Relaxed crystal structures

Ge3N4 (P31c), relaxed in r2SCAN+rVV10:
{"group": "P31c", "cell": {"a": 8.199, "c": 5.929}, "sites": [["Ge", "6c", 0.0823, 0.5113, 0], ["Ge", "6c", 0.0858, 0.8324, 0.2973], ["N", "2a", 0, 0, 0.2984], ["N", "2b", "1/3", "2/3", 0.9376], ["N", "6c", 0.0022, 0.6826, 0.0442], ["N", "6c", 0.0448, 0.3883, 0.2723]]}

NaGe2N3 (Cmc21), relaxed in r2SCAN+rVV10:
{"group": "Cmc2_1", "cell": {"a": 9.857, "b": 5.765, "c": 5.112}, "sites": [["Na", "4a", 0, 0.1627, 0], ["Ge", "8b", 0.168, 0.3431, 0.4674], ["N", "4a", 0, 0.242, 0.5382], ["N", "8b", 0.2087, 0.3676, 0.1119]]}

ZnBeGe2N4 (I-4), relaxed in r2SCAN+rVV10:
{"group": "I-4", "cell": {"a": 4.342, "c": 8.632}, "sites": [["Zn", "2a", 0, 0, 0], ["Be", "2c", 0, 0.5, 0.25], ["Ge", "2b", 0, 0, 0.5], ["Ge", "2d", 0, 0.5, 0.75], ["N", "8g", 0.2284, 0.2434, 0.3657]]}

ZnBeGe2N4 (Pc), relaxed in r2SCAN+rVV10:
{"group": "Pn", "cell": {"a": 6.143, "b": 5.298, "c": 5.003, "beta": 90.09}, "sites": [["Zn", "2a", 0.125, 0.8328, 0], ["Be", "2a", 0.3736, 0.3363, 0.0012], ["Ge", "2a", 0.6249, 0.8261, 0.0001], ["Ge", "2a", 0.8747, 0.3399, 0.0001], ["N", "2a", 0.1188, 0.8347, 0.4043], ["N", "2a", 0.3608, 0.3401, 0.3537], ["N", "2a", 0.6317, 0.8036, 0.3723], ["N", "2a", 0.8883, 0.3532, 0.3723]]}

SrGe7N10 (Pc), relaxed in r2SCAN+rVV10:
{"group": "Pc", "cell": {"a": 7.182, "b": 7.095, "c": 10.134, "beta": 105.94}, "sites": [["Sr", "2a", -0.0154, 0.0295, -0.0138], ["Ge", "2a", 0.0631, 0.3743, 0.3217], ["Ge", "2a", 0.2472, 0.3625, 0.6404], ["Ge", "2a", 0.3723, 0.0297, 0.3083], ["Ge", "2a", 0.4273, 0.3691, 0.9458], ["Ge", "2a", 0.5683, 0.0281, 0.6191], ["Ge", "2a", 0.617, 0.3781, 0.2502], ["Ge", "2a", 0.8031, 0.3933, 0.56], ["N", "2a", 0.0252, 0.3745, 0.4989], ["N", "2a", 0.1462, 0.1423, 0.2955], ["N", "2a", 0.2035, 0.4101, 0.8089], ["N", "2a", 0.3422, 0.1246, 0.6536], ["N", "2a", 0.4124, 0.4589, 0.1109], ["N", "2a", 0.467, 0.1163, 0.9628], ["N", "2a", 0.6027, 0.1248, 0.2755], ["N", "2a", 0.6273, 0.5006, 0.9095], ["N", "2a", 0.7783, 0.1565, 0.6156], ["N", "2a", 0.8329, 0.415, 0.1896]]}
